Relaxed crystal structures

CsNO2 (P3121), relaxed in r2SCAN+rVV10:
{"group": "P3_121", "cell": {"a": 6.069, "c": 7.29}, "sites": [["Cs", "3a", 0.3365, 0, "1/3"], ["N", "3b", 0.2185, 0, "5/6"], ["O", "6c", 0.2403, 0.8263, 0.9093]]}

CsNO2 (P3121), relaxed in r2SCAN+rVV10:
{"group": "P3_121", "cell": {"a": 6.11, "c": 7.389}, "sites": [["Cs", "3a", 0.324, 0, "1/3"], ["N", "3b", 0.4322, 0, "5/6"], ["O", "6c", 0.2306, 0.815, 0.8897]]}

CsBiO2 (P21/c), relaxed in r2SCAN+rVV10:
{"group": "P2_1/c", "cell": {"a": 7.144, "b": 8.176, "c": 6.482, "beta": 106.68}, "sites": [["Cs", "4e", 0.1252, 0.0903, 0.3012], ["Bi", "4e", 0.4085, 0.6804, 0.3814], ["O", "4e", 0.2091, 0.7415, 0.5545], ["O", "4e", 0.3222, 0.0578, 0.8268]]}
